Relaxed structures: P4/mmm MnPt(110) on C2/m CoGe(001)

3 cells of MnPt(110) on 2 of CoGe(001), with [001] along [010]; the film is strained by +1.5% and −3.6% in the plane and +1.1% along its normal. The learned potential PET-MAD placed the film on the substrate, for up to three pairs of terminations. DFT then relaxed up to 6 Å on each side of the interface, with the rest of the substrate held and the rest of the film rigid, and the same atoms of each slab alone.

The interface (24 Co, 24 Ge, 18 Mn and 18 Pt atoms), relaxed in r2SCAN+rVV10:
84
Lattice="3.704 0 0 0 11.5548 0 0 0 38.4" pbc="T T F"
Ge 3.701 0.101 6.697
Ge 1.849 5.878 6.697
Ge 1.85 3.228 7.263
Ge 3.702 9.005 7.263
Co 3.702 4.593 7.447
Co 1.85 10.37 7.447
Co 3.701 2.03 7.988
Co 1.849 7.808 7.988
Ge 1.85 1.048 9.1
Co 1.85 5.393 9.054
Ge 3.702 6.825 9.1
Co 3.702 11.17 9.054
Ge 3.7 3.908 9.7
Ge 1.848 9.686 9.7
Co 3.703 1.654 10.486
Co 1.851 7.431 10.486
Ge 1.851 5.138 11.424
Ge 3.703 10.916 11.424
Ge 1.852 2.197 11.87
Ge 0 7.974 11.87
Co 0 3.623 12.083
Co 1.852 9.4 12.083
Co 0 1.212 12.918
Co 1.852 6.99 12.918
Co 1.852 4.579 13.752
Co 0 10.357 13.752
Ge 1.852 0.228 13.965
Ge 0 6.005 13.965
Ge 0 3.079 14.446
Ge 1.852 8.856 14.446
Co 0 0.815 15.335
Co 1.852 6.582 15.343
Ge 1.852 4.304 16.137
Ge 3.704 10.084 16.118
Ge 1.852 1.352 16.703
Ge 3.703 7.101 16.684
Co 3.703 2.838 16.888
Co 1.851 8.611 16.9
Co 3.703 0.323 17.729
Co 1.851 6.159 17.787
Co 3.703 9.333 18.406
Co 1.851 3.587 18.463
Ge 3.703 5.029 18.833
Ge 1.851 10.785 18.896
Ge 3.703 2.24 19.282
Ge 1.851 8.017 19.354
Co 3.703 11.536 20.012
Co 1.851 5.576 20.061
Mn 3.702 9.258 21.203
Pt 1.851 3.5 21.571
Mn 3.703 5.441 21.683
Pt 1.851 7.395 21.747
Pt 1.851 11.193 21.739
Mn 3.703 1.597 21.769
Mn 3.702 3.519 23.617
Mn 3.702 7.399 23.648
Pt 1.851 1.592 23.695
Pt 1.851 5.428 23.682
Pt 1.851 9.304 23.689
Mn 3.702 11.192 23.669
Mn 3.702 1.589 25.685
Pt 1.85 3.516 25.691
Mn 3.702 5.441 25.676
Pt 1.85 7.36 25.689
Mn 3.702 9.293 25.677
Pt 1.85 11.224 25.711
Pt 1.85 1.59 27.704
Mn 3.702 3.515 27.704
Pt 1.85 5.441 27.704
Mn 3.702 7.367 27.704
Pt 1.85 9.293 27.704
Mn 3.702 11.219 27.704
Mn 3.702 1.59 29.725
Pt 1.85 3.515 29.725
Mn 3.702 5.441 29.725
Pt 1.85 7.367 29.725
Mn 3.702 9.293 29.725
Pt 1.85 11.219 29.725
Pt 1.85 1.59 31.746
Mn 3.702 3.515 31.746
Pt 1.85 5.441 31.746
Mn 3.702 7.367 31.746
Pt 1.85 9.293 31.746
Mn 3.702 11.219 31.746

The slab of C2/m CoGe(001) alone (24 Co and 24 Ge atoms), relaxed in r2SCAN+rVV10:
48
Lattice="3.704 0 0 0 11.5548 0 0 0 26.88" pbc="T T F"
Ge 3.701 0.101 6.762
Ge 1.849 5.878 6.762
Ge 1.85 3.228 7.328
Ge 3.702 9.005 7.328
Co 3.702 4.593 7.512
Co 1.85 10.37 7.512
Co 3.701 2.03 8.053
Co 1.849 7.808 8.053
Co 1.85 5.393 9.119
Co 3.702 11.17 9.119
Ge 1.85 1.048 9.165
Ge 3.702 6.825 9.165
Ge 3.7 3.908 9.765
Ge 1.848 9.686 9.765
Co 3.703 1.654 10.551
Co 1.851 7.431 10.551
Ge 1.851 5.138 11.489
Ge 3.703 10.916 11.489
Ge 1.852 2.197 11.935
Ge 0 7.974 11.935
Co 0 3.623 12.148
Co 1.852 9.4 12.148
Co 0 1.212 12.983
Co 1.852 6.99 12.983
Co 1.852 4.579 13.818
Co 0 10.357 13.818
Ge 1.852 0.228 14.03
Ge 0 6.005 14.03
Ge 0 3.079 14.511
Ge 1.852 8.856 14.511
Co 0 0.797 15.393
Co 1.852 6.574 15.393
Ge 1.852 4.32 16.226
Ge 0 10.097 16.226
Ge 1.852 1.373 16.778
Ge 0 7.151 16.778
Co 0 2.809 16.911
Co 1.852 8.586 16.911
Co 0 0.36 17.806
Co 1.852 6.137 17.806
Co 1.852 3.779 18.504
Co 0 9.557 18.505
Ge 0 5.085 19.203
Ge 1.852 10.863 19.204
Ge 0 2.391 19.29
Ge 1.853 8.168 19.29
Co 0 0.281 20.111
Co 1.852 6.058 20.111

The strained slab of P4/mmm MnPt(110) alone (18 Mn and 18 Pt atoms), relaxed in r2SCAN+rVV10:
36
Lattice="3.704 0 0 0 11.5548 0 0 0 24" pbc="T T F"
Mn 0.01 1.807 6.867
Mn 0.01 5.659 6.867
Mn 0.01 9.51 6.867
Pt 1.862 3.733 7.052
Pt 1.862 7.584 7.052
Pt 1.862 11.436 7.052
Pt 1.862 1.807 8.994
Mn 0.01 3.733 8.954
Pt 1.862 5.659 8.994
Mn 0.01 7.584 8.954
Pt 1.862 9.51 8.994
Mn 0.01 11.436 8.954
Mn 0.01 1.807 10.992
Pt 1.862 3.733 10.995
Mn 0.01 5.659 10.992
Pt 1.862 7.585 10.995
Mn 0.01 9.51 10.992
Pt 1.862 11.436 10.995
Pt 1.862 1.807 13.01
Mn 0.01 3.733 13.01
Pt 1.862 5.659 13.01
Mn 0.01 7.585 13.01
Pt 1.862 9.511 13.01
Mn 0.01 11.436 13.01
Mn 0.01 1.807 15.032
Pt 1.862 3.733 15.032
Mn 0.01 5.659 15.032
Pt 1.862 7.585 15.032
Mn 0.01 9.511 15.032
Pt 1.862 11.436 15.032
Pt 1.862 1.807 17.053
Mn 0.01 3.733 17.053
Pt 1.862 5.659 17.053
Mn 0.01 7.585 17.053
Pt 1.862 9.511 17.053
Mn 0.01 11.436 17.053

The interface (24 Co, 24 Ge, 18 Mn and 18 Pt atoms), relaxed in r2SCAN+rVV10:
84
Lattice="3.704 0 0 0 11.5548 0 0 0 38.4" pbc="T T F"
Co 3.702 2.193 6.638
Co 1.85 7.97 6.638
Ge 3.703 0.071 7.479
Ge 1.851 5.848 7.479
Ge 1.85 3.096 7.645
Ge 3.702 8.873 7.645
Co 0.001 4.479 8.226
Co 1.853 10.257 8.226
Co 3.7 2.07 8.934
Co 1.848 7.847 8.934
Co 1.852 5.414 9.848
Co 0 11.191 9.848
Ge 1.851 1.091 9.967
Ge 3.703 6.869 9.967
Ge 3.701 3.898 10.506
Ge 1.849 9.675 10.506
Co 0 1.634 11.361
Co 1.852 7.412 11.361
Ge 1.852 5.124 12.236
Ge 0 10.901 12.236
Ge 1.852 2.197 12.717
Ge 0 7.974 12.717
Co 0 3.623 12.93
Co 1.852 9.4 12.93
Co 0 1.212 13.765
Co 1.852 6.99 13.765
Co 1.852 4.579 14.6
Co 0 10.357 14.6
Ge 1.852 0.228 14.812
Ge 0 6.005 14.812
Ge 0 3.09 15.283
Ge 1.852 8.864 15.277
Co 3.703 0.8 16.172
Co 1.852 6.563 16.178
Ge 1.851 4.316 17.075
Ge 3.703 10.102 17.054
Ge 3.703 7.152 17.445
Ge 1.851 1.378 17.451
Co 3.703 2.853 17.693
Co 1.851 8.632 17.668
Co 3.702 0.446 18.633
Co 1.851 6.212 18.624
Ge 3.703 5.297 19.543
Co 3.701 9.559 19.519
Ge 1.85 11.056 19.526
Co 1.851 3.878 19.582
Ge 3.702 2.304 19.929
Ge 1.849 8.1 19.924
Mn 3.7 0.189 21.511
Pt 1.848 6.013 21.489
Pt 1.848 2.124 21.728
Mn 3.7 7.953 21.734
Mn 3.7 4.066 21.791
Pt 1.848 9.879 21.75
Mn 3.7 6.008 23.641
Pt 1.848 0.237 23.705
Mn 3.7 2.143 23.699
Pt 1.847 4.113 23.698
Pt 1.848 7.897 23.696
Mn 3.7 9.864 23.685
Mn 3.699 0.226 25.709
Pt 1.847 2.161 25.707
Mn 3.699 4.083 25.713
Pt 1.847 6.003 25.709
Mn 3.699 7.922 25.709
Pt 1.847 9.845 25.695
Pt 1.847 0.224 27.721
Mn 3.699 2.15 27.721
Pt 1.847 4.076 27.721
Mn 3.699 6.002 27.721
Pt 1.847 7.928 27.721
Mn 3.699 9.853 27.721
Mn 3.699 0.224 29.742
Pt 1.847 2.15 29.742
Mn 3.699 4.076 29.742
Pt 1.847 6.002 29.742
Mn 3.699 7.928 29.742
Pt 1.847 9.853 29.742
Pt 1.847 0.224 31.763
Mn 3.699 2.15 31.763
Pt 1.847 4.076 31.763
Mn 3.699 6.002 31.763
Pt 1.847 7.928 31.763
Mn 3.699 9.853 31.763

The slab of C2/m CoGe(001) alone (24 Co and 24 Ge atoms), relaxed in r2SCAN+rVV10:
48
Lattice="3.704 0 0 0 11.5548 0 0 0 26.88" pbc="T T F"
Co 3.702 2.193 6.769
Co 1.85 7.97 6.769
Ge 3.703 0.071 7.61
Ge 1.851 5.848 7.61
Ge 1.85 3.096 7.776
Ge 3.702 8.873 7.776
Co 0.001 4.479 8.357
Co 1.853 10.257 8.357
Co 3.7 2.07 9.066
Co 1.848 7.847 9.066
Co 1.852 5.414 9.979
Co 0 11.191 9.979
Ge 1.851 1.091 10.098
Ge 3.703 6.869 10.098
Ge 3.701 3.898 10.637
Ge 1.849 9.675 10.637
Co 0 1.634 11.492
Co 1.852 7.412 11.492
Ge 1.852 5.124 12.367
Ge 0 10.901 12.367
Ge 1.852 2.197 12.848
Ge 0 7.974 12.848
Co 0 3.623 13.061
Co 1.852 9.4 13.061
Co 0 1.212 13.896
Co 1.852 6.99 13.896
Co 1.852 4.579 14.731
Co 0 10.357 14.731
Ge 1.852 0.228 14.943
Ge 0 6.005 14.943
Ge 0 3.063 15.38
Ge 1.852 8.84 15.38
Co 0 0.776 16.344
Co 1.852 6.554 16.344
Ge 1.852 4.311 17.086
Ge 0 10.089 17.086
Ge 1.852 1.376 17.685
Ge 0 7.153 17.686
Co 0 2.837 17.755
Co 1.852 8.614 17.755
Co 0 0.446 18.874
Co 1.852 6.224 18.874
Co 1.852 3.644 19.307
Co 0 9.422 19.307
Ge 0 5.017 19.576
Ge 1.852 10.795 19.576
Ge 0 2.411 20.134
Ge 1.852 8.188 20.134

The slab of C2/m CoGe(001) alone (24 Co and 24 Ge atoms), relaxed in r2SCAN+rVV10:
48
Lattice="3.704 0 0 0 11.5548 0 0 0 26.88" pbc="T T F"
Co 3.704 2.256 6.824
Co 1.852 8.033 6.824
Ge 1.852 1.128 7.533
Ge 0 6.905 7.533
Co 1.851 5.398 7.723
Co 3.703 11.175 7.723
Ge 3.701 3.993 8.296
Ge 1.849 9.771 8.296
Co 3.703 1.645 9.094
Co 1.851 7.422 9.094
Ge 1.852 5.129 10.029
Ge 0 10.907 10.029
Ge 1.851 2.174 10.436
Ge 3.703 7.951 10.436
Co 0.002 3.626 10.71
Co 1.854 9.403 10.71
Co 3.702 1.212 11.52
Co 1.85 6.99 11.52
Co 1.852 4.579 12.363
Co 0 10.357 12.363
Ge 1.852 0.228 12.576
Ge 0 6.005 12.576
Ge 0 3.079 13.056
Ge 1.852 8.856 13.056
Co 0 0.808 13.925
Co 1.852 6.586 13.925
Ge 1.852 4.315 14.793
Ge 0 10.093 14.793
Ge 1.852 1.349 15.278
Ge 0 7.126 15.278
Co 0 2.819 15.451
Co 1.852 8.597 15.451
Co 0 0.435 16.374
Co 1.852 6.212 16.374
Co 1.852 3.808 17.113
Co 0 9.585 17.113
Ge 0 5.225 17.393
Ge 1.852 11.002 17.393
Ge 0 2.339 17.766
Ge 1.852 8.117 17.766
Co 1.852 5.709 18.832
Co 0 11.487 18.832
Ge 1.852 3.518 19.575
Ge 0 9.295 19.575
Ge 1.852 0.666 19.93
Ge 0 6.443 19.93
Co 0 2.067 20.041
Co 1.852 7.844 20.041
